Relaxed surfaces of CaNi2O4 (Pnma)

Miller indices refer to the conventional cell with roughly a = 8.9 Å, b = 2.9 Å, c = 10.4 Å. A slab's termination, or an adsorbate's site, needn't be the most stable one. Unless it was free, the lattice is the bulk crystal's, which may come from another functional.

A (101) slab (8 Ca, 16 Ni and 32 O atoms, net moment 20 μB), relaxed in r2SCAN:
56
Lattice="2.9663 0 0 0 13.6106 0 0 0 29.1512" pbc="T T F"
O 2.225 11.955 7.787
O 2.225 8.574 7.937
Ni 0.742 13.054 8.302
Ca 0.742 10.217 8.416
O 2.225 0.587 8.691
Ni 2.225 7.38 9.168
O 2.225 5.538 9.489
Ni 0.742 4.378 9.886
O 0.742 12.516 10.143
O 2.225 3.123 10.341
O 2.225 10.2 10.328
O 0.742 7.725 10.417
Ca 0.742 1.283 10.459
Ni 2.225 11.943 11.168
Ni 0.742 9.44 11.397
O 0.742 4.716 11.832
Ca 2.225 6.498 11.872
O 2.225 0.016 12.111
O 0.742 11.194 12.189
Ni 2.225 3.563 12.325
O 2.225 8.914 12.541
O 0.742 2.352 12.682
Ni 0.742 0.507 13.367
O 0.742 6.927 13.555
Ca 2.225 10.864 14.026
O 2.225 4.366 14.189
Ni 2.225 8.047 14.253
O 2.225 1.038 14.564
O 0.742 12.572 14.587
Ni 0.742 5.563 14.898
O 0.742 9.244 14.962
Ca 0.742 2.746 15.125
O 2.225 6.684 15.596
Ni 2.225 13.104 15.784
O 2.225 11.259 16.469
O 0.742 4.696 16.61
Ni 0.742 10.048 16.826
O 2.225 2.417 16.963
O 0.742 13.595 17.04
Ca 0.742 7.113 17.279
O 2.225 8.894 17.319
Ni 2.225 4.171 17.754
Ni 0.742 1.667 17.983
O 2.225 5.886 18.735
Ca 2.225 12.328 18.692
O 0.742 3.41 18.823
O 0.742 10.487 18.81
O 2.225 1.094 19.008
Ni 2.225 9.232 19.265
O 0.742 8.073 19.662
Ni 0.742 6.23 19.983
O 0.742 13.023 20.46
Ca 2.225 3.393 20.735
Ni 2.225 0.557 20.85
O 0.742 5.037 21.214
O 0.742 1.655 21.364

A (201) slab (12 Ca, 24 Ni and 48 O atoms, net moment 27.9 μB), relaxed in r2SCAN:
84
Lattice="2.9663 0 0 0 22.4646 0 0 0 28.5625" pbc="T T F"
O 0.742 0.623 7.706
Ni 2.225 22.152 8.429
O 2.225 10.348 8.578
Ca 0.742 2.552 8.862
O 2.225 4.288 8.907
Ni 0.742 5.66 9.014
O 2.225 6.92 9.049
O 0.742 21.039 8.956
Ni 2.225 8.786 9.308
O 0.742 16.185 9.262
Ca 0.742 11.789 9.525
O 2.225 13.709 9.482
O 2.225 0.892 9.975
Ni 2.225 17.084 10.064
Ni 0.742 14.593 10.312
Ca 2.225 20.114 10.528
O 0.742 8.707 10.618
O 0.742 18.167 10.714
O 0.742 5.362 10.97
Ni 0.742 0.908 11.246
O 0.742 2.855 11.185
Ni 2.225 4.125 11.178
O 2.225 15.447 11.195
O 2.225 11.064 11.277
Ca 2.225 7.045 11.565
O 0.742 13.33 11.731
O 0.742 21.5 11.737
Ni 0.742 10.011 12.046
O 2.225 0.997 12.517
Ni 2.225 12.471 12.607
O 2.225 9.127 12.943
Ca 0.742 15.355 13.084
O 2.225 19.641 13.057
Ni 2.225 21.592 13.067
O 2.225 4.319 13.247
Ni 0.742 18.395 13.156
O 0.742 6.908 13.335
O 0.742 11.386 13.349
O 2.225 17.142 13.348
Ca 0.742 2.475 13.613
O 2.225 13.765 14.093
Ni 0.742 5.218 14.241
Ni 2.225 7.768 14.321
O 0.742 21.686 14.47
Ca 2.225 10.511 14.949
O 2.225 1.6 15.213
O 2.225 6.078 15.227
O 0.742 18.308 15.214
O 0.742 8.667 15.316
Ni 2.225 17.055 15.406
Ni 0.742 13.858 15.495
O 0.742 15.809 15.505
Ca 2.225 20.095 15.478
O 0.742 3.859 15.619
Ni 0.742 0.515 15.955
O 0.742 11.989 16.046
Ni 2.225 2.974 16.516
O 2.225 13.95 16.825
O 2.225 22.12 16.832
Ca 0.742 5.94 16.997
O 0.742 1.922 17.286
Ni 2.225 12.077 17.317
Ni 0.742 8.861 17.384
O 2.225 10.131 17.378
O 0.742 20.003 17.367
O 2.225 7.623 17.593
O 2.225 17.283 17.849
O 2.225 4.278 17.944
Ca 0.742 15.337 18.034
Ni 2.225 20.857 18.25
Ni 0.742 18.367 18.499
O 0.742 12.093 18.588
Ca 2.225 1.197 19.037
O 0.742 21.741 19.08
Ni 0.742 4.2 19.254
O 2.225 19.265 19.3
O 0.742 6.065 19.514
Ni 2.225 7.325 19.548
O 2.225 14.411 19.607
O 0.742 8.698 19.656
Ca 2.225 10.433 19.7
O 0.742 2.638 19.985
Ni 0.742 13.299 20.134
O 2.225 12.363 20.857

A (302) slab (20 Ca, 40 Ni and 80 O atoms, net moment 47.8 μB), relaxed in r2SCAN:
140
Lattice="2.9663 0 0 0 35.6839 0 0 0 29.9372" pbc="T T F"
O 2.225 31.981 7.519
O 0.742 22.359 7.813
O 2.225 35.334 8.017
Ca 0.742 33.502 8.299
O 2.225 28.704 8.441
Ni 2.225 30.569 8.496
Ni 2.225 21.519 8.645
O 2.225 26.118 8.608
Ni 0.742 27.472 8.556
Ni 0.742 0.634 8.726
Ca 0.742 24.388 8.762
O 2.225 1.691 9.316
O 0.742 20.481 9.303
O 0.742 30.674 9.79
O 2.225 9.867 10.138
O 0.742 15.738 10.142
O 2.225 22.898 10.051
O 2.225 33.128 10.172
O 0.742 35.456 10.436
O 0.742 27.44 10.533
O 2.225 13.307 10.646
Ni 2.225 16.72 10.839
Ca 0.742 11.407 10.912
Ni 2.225 26.239 10.886
O 2.225 6.513 11.032
Ca 2.225 19.766 10.974
O 0.742 24.983 11.036
Ca 2.225 29.177 10.975
Ni 2.225 8.404 11.05
Ni 0.742 32.176 11.077
Ca 0.742 2.077 11.17
Ni 0.742 5.272 11.194
Ni 0.742 23.069 11.319
Ni 2.225 34.689 11.325
O 2.225 3.916 11.412
Ni 0.742 14.28 11.37
O 0.742 17.863 11.373
O 0.742 21.275 12.018
O 2.225 15.228 12.149
O 2.225 31.439 12.098
O 0.742 33.753 12.183
O 0.742 8.479 12.359
O 2.225 0.489 12.565
O 2.225 23.309 12.575
O 2.225 10.894 12.735
O 0.742 29.277 12.718
O 0.742 13.192 12.923
O 2.225 26.7 12.913
O 0.742 5.193 13.165
Ni 2.225 21.525 13.331
Ni 2.225 3.965 13.42
O 0.742 2.703 13.542
Ca 2.225 6.95 13.5
O 2.225 19.599 13.544
Ca 0.742 24.905 13.489
Ni 0.742 9.941 13.625
Ni 2.225 30.263 13.622
Ni 0.742 18.377 13.779
Ni 0.742 27.706 13.8
Ni 0.742 0.732 13.875
Ni 2.225 12.444 13.894
Ca 2.225 33.076 13.926
Ca 0.742 15.355 14.036
O 2.225 17.155 14.108
O 2.225 9.171 14.623
O 0.742 31.32 14.554
O 0.742 21.784 14.716
O 2.225 28.659 14.683
O 0.742 11.456 14.758
O 0.742 34.657 14.796
O 2.225 1.027 15.141
O 2.225 13.9 15.221
O 2.225 24.228 15.179
O 0.742 7.025 15.254
O 0.742 26.513 15.314
O 2.225 4.364 15.383
O 0.742 18.529 15.83
Ca 2.225 20.329 15.901
Ca 0.742 2.608 16.011
Ni 0.742 23.24 16.043
Ni 2.225 7.978 16.137
Ni 2.225 34.952 16.062
Ni 2.225 17.307 16.158
Ni 0.742 5.421 16.315
Ni 2.225 25.743 16.312
Ca 2.225 10.779 16.448
O 0.742 16.085 16.394
Ca 0.742 28.734 16.437
O 2.225 32.981 16.395
Ni 0.742 31.719 16.517
Ni 0.742 14.159 16.607
O 2.225 30.491 16.772
O 0.742 8.984 17.024
O 2.225 22.492 17.014
O 2.225 6.407 17.219
O 0.742 24.79 17.202
O 0.742 12.375 17.362
O 0.742 35.195 17.372
O 2.225 27.205 17.578
O 2.225 1.931 17.754
O 0.742 4.245 17.839
O 0.742 20.456 17.788
O 2.225 14.409 17.919
O 0.742 31.768 18.525
Ni 0.742 0.995 18.612
Ni 2.225 12.615 18.618
O 2.225 17.821 18.565
Ni 2.225 21.404 18.568
Ni 2.225 30.412 18.744
Ca 2.225 33.607 18.767
Ni 2.225 3.508 18.86
O 2.225 10.701 18.901
Ni 0.742 27.28 18.887
O 0.742 29.171 18.905
Ca 0.742 6.507 18.962
Ca 0.742 15.918 18.963
Ca 2.225 24.276 19.025
Ni 0.742 9.445 19.052
Ni 0.742 18.964 19.099
O 0.742 22.377 19.292
O 2.225 8.244 19.404
O 2.225 0.228 19.501
O 0.742 2.556 19.765
O 2.225 19.946 19.795
O 0.742 25.817 19.799
O 0.742 12.786 19.886
O 2.225 5.01 20.147
O 2.225 15.203 20.634
O 0.742 33.993 20.621
Ca 2.225 11.296 21.175
Ni 2.225 35.05 21.211
O 0.742 9.566 21.329
Ni 0.742 14.165 21.292
Ni 0.742 5.115 21.442
Ni 2.225 8.212 21.382
O 0.742 6.98 21.496
Ca 2.225 2.182 21.638
O 0.742 0.35 21.92
O 2.225 13.325 22.124
O 0.742 3.703 22.418

A (111) slab (16 Ca, 32 Ni and 64 O atoms, net moment 36 μB), relaxed in r2SCAN:
112
Lattice="9.3582 0 0 0.9402 10.6951 0 0 0 25.9346" pbc="T T F"
O 2.757 9.081 7.559
O 6.086 5.789 7.935
O 1.261 6.788 7.922
O 5.49 0.979 8.077
O 7.002 9.045 8.067
Ni 1.806 10.543 8.069
O 1.033 1.665 8.163
Ca 4.37 4.42 8.161
Ca 4.756 10.213 8.315
Ni 6.063 7.509 8.437
O 8.584 5.018 8.498
Ni 7.816 10.629 8.569
Ni 2.768 7.546 8.674
O 6.307 3.356 8.808
Ca 8.953 7.787 8.943
O 9.577 10.014 8.888
Ca 8.555 2.775 8.998
Ni 1.002 5.324 9.054
O 3.631 2.616 9.239
O 2.795 5.767 9.4
O 4.509 8.056 9.372
Ni 6.907 5.056 9.472
O 1.973 0.031 9.69
Ni 5.324 1.947 9.672
Ni 1.801 1.877 9.91
O 6.954 1.045 10.019
O 7.079 6.87 9.994
O 1.073 3.704 10.106
O 1.832 8.281 10.308
O 5.281 5.15 10.447
O 4.567 0.394 10.515
Ni 1.109 10.058 10.615
O 9.659 6.209 10.702
O 9.426 1.248 10.913
Ca 3.265 4.117 11.042
O 7.69 4.201 11.005
Ni 5.359 7.024 11.091
Ni 7.124 10.223 11.05
Ca 3.875 9.382 11.189
O 5.252 2.707 11.436
Ni 1.868 6.822 11.493
O 8.781 9.447 11.486
Ni 9.434 4.599 11.713
O 2.511 1.945 11.807
O 6.176 8.754 11.807
Ca 7.503 2.057 12
Ni 5.904 4.382 12.13
Ca 8.048 7.282 12.074
O 3.619 7.219 12.183
Ni 4.225 1.231 12.3
O 1.887 10.074 12.321
O 1.688 5.203 12.468
Ni 0.794 1.254 12.65
O 6.095 6.157 12.744
O 5.851 0.433 12.75
O 9.449 3.056 12.873
O 0.849 7.639 13.062
O 4.204 4.538 13.191
O 4.448 10.262 13.184
Ni 9.505 9.441 13.284
O 8.61 5.492 13.466
O 8.412 0.621 13.614
Ni 6.074 9.464 13.635
O 6.679 3.476 13.751
Ni 4.394 6.313 13.805
Ca 2.251 3.413 13.861
Ca 2.796 8.638 13.934
O 4.123 1.941 14.127
O 7.787 8.75 14.128
Ni 0.865 6.096 14.222
O 1.517 1.248 14.448
Ni 8.43 3.873 14.442
O 5.046 7.988 14.498
Ca 6.424 1.313 14.745
Ni 4.94 3.671 14.844
Ni 3.174 0.472 14.884
O 2.608 6.494 14.929
Ca 7.033 6.578 14.893
O 0.872 9.447 15.021
O 0.64 4.486 15.232
Ni 9.189 0.637 15.32
O 5.731 10.301 15.419
O 5.018 5.545 15.487
O 8.466 2.414 15.627
O 9.226 6.991 15.829
O 3.22 3.826 15.94
O 3.344 9.65 15.916
Ni 8.498 8.818 16.024
O 8.325 10.664 16.244
Ni 4.975 8.748 16.263
O 7.503 4.928 16.534
Ni 3.391 5.639 16.462
O 5.789 2.639 16.563
O 6.667 8.079 16.695
Ni 9.297 5.371 16.88
Ca 1.744 7.92 16.937
O 0.722 0.681 17.047
Ca 1.345 2.908 16.992
O 3.992 7.34 17.126
Ni 7.53 3.149 17.261
Ni 2.482 0.066 17.366
O 1.714 5.677 17.437
Ni 4.236 3.187 17.497
Ca 5.542 0.482 17.62
Ca 5.928 6.275 17.774
O 9.266 9.031 17.772
Ni 8.493 0.152 17.866
O 3.296 1.65 17.867
O 4.809 9.716 17.857
O 9.037 3.907 18.013
O 4.212 4.906 18
O 7.542 1.614 18.376

A (301) slab (16 Ca, 32 Ni and 64 O atoms, net moment 32 μB), relaxed in r2SCAN:
112
Lattice="2.9663 0 0 0 32.2027 0 0 0 27.1625" pbc="T T F"
O 0.742 1.128 7.699
Ni 2.225 0.12 8.318
O 2.225 23.8 8.314
O 0.742 26.355 8.403
Ca 0.742 22.07 8.485
Ni 0.742 11.007 8.633
O 0.742 9.091 8.724
O 0.742 31.159 8.719
O 0.742 12.903 8.787
O 0.742 15.323 8.762
Ni 2.225 14.123 8.954
O 0.742 18.726 8.967
Ca 0.742 2.87 9.111
Ni 0.742 24.668 9.261
Ni 2.225 27.145 9.315
O 2.225 4.584 9.359
Ca 2.225 17.072 9.436
Ni 0.742 5.892 9.619
O 2.225 20.938 9.714
O 2.225 7.079 9.805
O 2.225 10.846 9.841
Ni 2.225 8.942 9.93
O 2.225 1.141 10.006
O 0.742 28.131 10.104
Ca 2.225 30.058 10.16
O 2.225 25.401 10.254
Ni 0.742 19.788 10.417
O 0.742 23.215 10.509
O 2.225 14.061 11.01
Ca 0.742 12.186 11.146
O 2.225 18.852 11.231
Ni 0.742 1.005 11.281
O 0.742 8.844 11.261
O 0.742 16.609 11.325
Ni 2.225 22.219 11.285
O 0.742 2.942 11.474
O 0.742 5.442 11.534
O 0.742 31.289 11.542
Ni 2.225 4.199 11.624
O 0.742 21.049 11.858
Ni 0.742 14.846 12.079
Ca 0.742 25.051 12.095
Ca 2.225 7.14 12.209
Ni 2.225 17.336 12.384
O 2.225 11.079 12.526
Ni 0.742 28.044 12.549
O 2.225 0.935 12.552
O 2.225 26.779 12.593
O 2.225 29.289 12.603
O 2.225 23.339 12.942
Ni 2.225 31.218 12.855
Ni 0.742 9.945 13.085
O 2.225 15.585 13.147
O 0.742 13.351 13.328
Ca 2.225 20.014 13.335
O 0.742 18.11 13.464
O 2.225 4.174 13.698
Ca 0.742 2.27 13.828
O 2.225 8.933 13.834
O 0.742 6.699 14.015
Ni 2.225 12.339 14.078
O 0.742 31.148 14.22
Ni 0.742 23.268 14.308
O 0.742 11.204 14.637
O 0.742 21.349 14.611
O 0.742 25.198 14.559
Ni 2.225 26.443 14.614
O 0.742 27.708 14.57
Ni 0.742 4.948 14.779
Ca 0.742 15.143 14.954
Ni 2.225 7.438 15.084
Ca 2.225 29.436 15.068
O 2.225 1.235 15.304
Ni 0.742 18.085 15.539
O 2.225 16.842 15.629
O 2.225 23.197 15.62
O 2.225 19.342 15.688
O 2.225 5.675 15.837
Ni 0.742 0.064 15.877
O 0.742 3.432 15.932
O 2.225 13.44 15.901
Ni 2.225 21.279 15.881
Ca 2.225 10.098 16.017
O 0.742 8.223 16.152
Ni 2.225 2.496 16.745
O 2.225 31.272 16.654
O 0.742 29.086 16.909
Ca 0.742 24.428 17.002
O 2.225 26.356 17.059
Ni 0.742 13.342 17.232
O 0.742 21.143 17.157
O 0.742 11.438 17.322
O 0.742 1.346 17.448
O 0.742 15.204 17.357
Ni 2.225 16.392 17.544
Ca 0.742 5.212 17.726
O 0.742 17.699 17.803
Ni 0.742 27.341 17.847
Ni 2.225 29.818 17.901
Ca 2.225 19.414 18.052
O 2.225 3.558 18.196
Ni 0.742 8.161 18.208
O 2.225 6.961 18.401
O 2.225 9.381 18.376
O 2.225 13.193 18.439
O 2.225 23.327 18.443
Ni 2.225 11.277 18.529
Ca 2.225 0.214 18.677
Ni 0.742 22.164 18.844
O 2.225 28.131 18.76
O 0.742 30.687 18.849
O 2.225 21.156 19.463
